Relaxed structures: P63/mmc Ru(0001) on Pmn21 Cu2ZnSiS4(010)

14 cells of Ru(0001) on 2 of Cu2ZnSiS4(010), with [5-4-10] along [100]; the film is strained by +2.0% and −1.4% in the plane and +0.0% along its normal. The learned potential PET-MAD placed the film on the substrate, for up to three pairs of terminations. DFT then relaxed up to 6 Å on each side of the interface, with the rest of the substrate held and the rest of the film rigid, and the same atoms of each slab alone.

The interface (Cu24Ru84S48Si12Zn12), relaxed in r2SCAN+rVV10:
180
Lattice="0 7.283 0 -12.1971 0 0 0 0 43.2" pbc="T T F"
S -11.485 1.728 6.691
S -5.386 1.728 6.691
S -11.483 5.562 6.689
S -5.385 5.562 6.689
Cu -9.411 1.819 7.38
Cu -3.312 1.819 7.38
Cu -9.411 5.462 7.383
Cu -3.313 5.462 7.383
S -8.183 0 7.71
S -2.085 0 7.71
Si -12.122 0.003 7.774
Si -6.023 0.003 7.774
Zn -12.063 3.647 7.913
Zn -5.965 3.647 7.913
S -8.345 3.641 8.052
S -2.246 3.641 8.052
S -11.442 0.004 9.824
S -5.343 0.004 9.824
Zn -9.102 0.002 9.87
Zn -3.004 0.002 9.87
S -11.239 3.643 10.094
Si -9.099 3.643 10.052
S -5.14 3.643 10.094
Si -3.001 3.643 10.052
Cu -6.104 1.79 11.009
Cu -0.006 1.79 11.009
Cu -6.105 5.499 11.007
Cu -0.006 5.499 11.007
S -8.369 1.901 11.071
S -2.27 1.901 11.071
S -8.369 5.387 11.07
S -2.27 5.387 11.07
S -11.426 1.729 13.169
S -5.328 1.729 13.169
Cu -9.166 1.84 13.213
Cu -3.067 1.84 13.213
Cu -9.166 5.443 13.213
Cu -3.067 5.443 13.213
S -11.426 5.554 13.169
S -5.328 5.554 13.169
Si -12.152 0 14.215
S -8.194 0 14.152
Si -6.053 0 14.215
S -2.095 0 14.152
Zn -12.16 3.642 14.334
Zn -6.061 3.642 14.334
S -8.395 3.642 14.383
S -2.297 3.642 14.383
S -11.445 0 16.229
S -5.346 0 16.229
Zn -9.11 0 16.278
Zn -3.012 0 16.278
Si -9.103 3.642 16.397
Si -3.004 3.642 16.397
S -11.243 3.642 16.46
S -5.144 3.642 16.46
Cu -6.117 1.802 17.399
Cu -0.018 1.802 17.399
S -8.377 1.912 17.443
S -2.279 1.912 17.443
S -8.377 5.37 17.443
S -2.279 5.37 17.443
Cu -6.117 5.481 17.399
Cu -0.018 5.481 17.399
S -11.406 1.716 19.519
S -5.324 1.745 19.535
S -11.407 5.572 19.531
S -5.32 5.568 19.517
Cu -3.061 1.806 19.601
Cu -9.144 1.851 19.606
Cu -3.054 5.434 19.603
Cu -9.148 5.482 19.608
Si -12.123 0.008 20.615
S -8.212 0.026 20.614
Si -6.067 0.009 20.557
Zn -12.181 3.644 20.59
S -2.079 7.264 20.561
Zn -6.036 3.667 20.695
S -2.302 3.616 20.781
S -8.366 3.671 20.771
S -5.32 7.24 22.55
S -11.446 0.01 22.65
S -11.232 3.561 22.677
Zn -2.992 7.204 22.683
Zn -9.097 0.154 22.797
Si -9.091 3.669 22.79
S -5.141 3.689 22.817
Si -2.995 3.652 22.819
Cu -5.72 1.677 23.917
S -2.496 1.823 23.941
Cu -11.878 5.307 23.91
S -2.11 5.34 23.903
Cu -12.018 1.881 23.958
S -8.196 2.053 23.963
S -8.575 5.452 23.964
Cu -5.881 5.574 23.963
Ru -8.345 0.447 26.043
Ru -1.332 1.524 26.017
Ru -3.958 2.007 25.975
Ru -9.185 2.992 26.043
Ru -11.793 3.592 26.016
Ru -2.23 4.127 26.049
Ru -7.429 5.151 26.023
Ru -10.074 5.665 25.965
Ru -3.1 6.649 26.026
Ru -5.694 7.237 26.006
Ru -10.929 0.941 26.078
Ru -6.569 2.52 26.104
Ru -4.842 4.609 26.079
Ru -0.449 6.173 26.118
Ru -4.244 0.465 28.046
Ru -6.856 0.964 28.096
Ru -9.469 1.493 28.086
Ru -12.068 2.023 28.09
Ru -2.492 2.547 28.094
Ru -5.108 3.052 28.081
Ru -7.745 3.603 28.108
Ru -10.344 4.107 28.055
Ru -0.753 4.606 28.096
Ru -3.373 5.145 28.074
Ru -5.972 5.666 28.091
Ru -8.589 6.188 28.092
Ru -11.208 6.7 28.093
Ru -1.649 7.249 28.104
Ru -8.315 0.459 30.22
Ru -10.922 0.985 30.219
Ru -1.343 1.505 30.215
Ru -3.956 2.017 30.21
Ru -6.573 2.543 30.21
Ru -9.187 3.059 30.228
Ru -11.791 3.587 30.211
Ru -2.217 4.106 30.216
Ru -4.822 4.62 30.216
Ru -7.442 5.146 30.218
Ru -10.052 5.655 30.206
Ru -0.478 6.187 30.215
Ru -3.088 6.7 30.226
Ru -5.692 7.23 30.211
Ru -4.237 0.47 32.349
Ru -6.851 0.99 32.349
Ru -9.464 1.51 32.349
Ru -12.078 2.03 32.349
Ru -2.494 2.551 32.349
Ru -5.108 3.071 32.349
Ru -7.722 3.591 32.349
Ru -10.335 4.111 32.349
Ru -0.752 4.631 32.349
Ru -3.366 5.152 32.349
Ru -5.979 5.672 32.349
Ru -8.593 6.192 32.349
Ru -11.207 6.712 32.349
Ru -1.623 7.232 32.349
Ru -8.311 0.461 34.498
Ru -10.925 0.981 34.498
Ru -1.341 1.502 34.498
Ru -3.955 2.022 34.498
Ru -6.568 2.542 34.498
Ru -9.182 3.062 34.498
Ru -11.796 3.582 34.498
Ru -2.212 4.103 34.498
Ru -4.826 4.623 34.498
Ru -7.44 5.143 34.498
Ru -10.053 5.663 34.498
Ru -0.47 6.184 34.498
Ru -3.083 6.704 34.498
Ru -5.697 7.224 34.498
Ru -4.235 0.479 36.548
Ru -6.849 0.999 36.548
Ru -9.463 1.52 36.548
Ru -12.076 2.04 36.548
Ru -2.493 2.56 36.548
Ru -5.107 3.08 36.548
Ru -7.72 3.6 36.548
Ru -10.334 4.121 36.548
Ru -0.75 4.641 36.548
Ru -3.364 5.161 36.548
Ru -5.978 5.681 36.548
Ru -8.591 6.201 36.548
Ru -11.205 6.722 36.548
Ru -1.622 7.242 36.548

The strained slab of P63/mmc Ru(0001) alone (Ru84), relaxed in r2SCAN+rVV10:
84
Lattice="0 7.283 0 -12.1971 0 0 0 0 24" pbc="T T F"
Ru -8.316 0.469 6.761
Ru -10.93 0.99 6.761
Ru -1.346 1.51 6.761
Ru -3.96 2.03 6.761
Ru -6.574 2.55 6.761
Ru -9.187 3.071 6.761
Ru -11.801 3.591 6.761
Ru -2.217 4.111 6.761
Ru -4.831 4.631 6.761
Ru -7.445 5.151 6.761
Ru -10.058 5.671 6.761
Ru -0.475 6.192 6.761
Ru -3.089 6.712 6.761
Ru -5.702 7.232 6.761
Ru -4.243 0.478 8.794
Ru -6.857 0.998 8.794
Ru -9.47 1.518 8.794
Ru -12.084 2.039 8.794
Ru -2.501 2.559 8.794
Ru -5.114 3.079 8.794
Ru -7.728 3.599 8.794
Ru -10.341 4.12 8.794
Ru -0.758 4.64 8.794
Ru -3.372 5.16 8.794
Ru -5.985 5.68 8.794
Ru -8.599 6.2 8.794
Ru -11.213 6.721 8.794
Ru -1.629 7.241 8.794
Ru -8.317 0.473 10.923
Ru -10.931 0.994 10.923
Ru -1.347 1.514 10.923
Ru -3.961 2.034 10.923
Ru -6.575 2.554 10.923
Ru -9.188 3.075 10.923
Ru -11.802 3.595 10.923
Ru -2.219 4.115 10.923
Ru -4.832 4.635 10.923
Ru -7.446 5.155 10.923
Ru -10.06 5.676 10.923
Ru -0.476 6.196 10.923
Ru -3.09 6.716 10.923
Ru -5.704 7.236 10.923
Ru -4.243 0.48 13.057
Ru -6.857 1 13.057
Ru -9.47 1.52 13.057
Ru -12.084 2.041 13.057
Ru -2.501 2.561 13.057
Ru -5.114 3.081 13.057
Ru -7.728 3.601 13.057
Ru -10.342 4.122 13.057
Ru -0.758 4.642 13.057
Ru -3.372 5.162 13.057
Ru -5.985 5.682 13.057
Ru -8.599 6.202 13.057
Ru -11.213 6.723 13.057
Ru -1.629 7.243 13.057
Ru -8.317 0.471 15.206
Ru -10.931 0.992 15.206
Ru -1.347 1.512 15.206
Ru -3.961 2.032 15.206
Ru -6.574 2.552 15.206
Ru -9.188 3.072 15.206
Ru -11.802 3.593 15.206
Ru -2.218 4.113 15.206
Ru -4.832 4.633 15.206
Ru -7.446 5.153 15.206
Ru -10.059 5.673 15.206
Ru -0.476 6.194 15.206
Ru -3.09 6.714 15.206
Ru -5.703 7.234 15.206
Ru -4.242 0.489 17.256
Ru -6.855 1.01 17.256
Ru -9.469 1.53 17.256
Ru -12.082 2.05 17.256
Ru -2.499 2.57 17.256
Ru -5.113 3.09 17.256
Ru -7.726 3.611 17.256
Ru -10.34 4.131 17.256
Ru -0.757 4.651 17.256
Ru -3.37 5.171 17.256
Ru -5.984 5.691 17.256
Ru -8.598 6.212 17.256
Ru -11.211 6.732 17.256
Ru -1.628 7.252 17.256
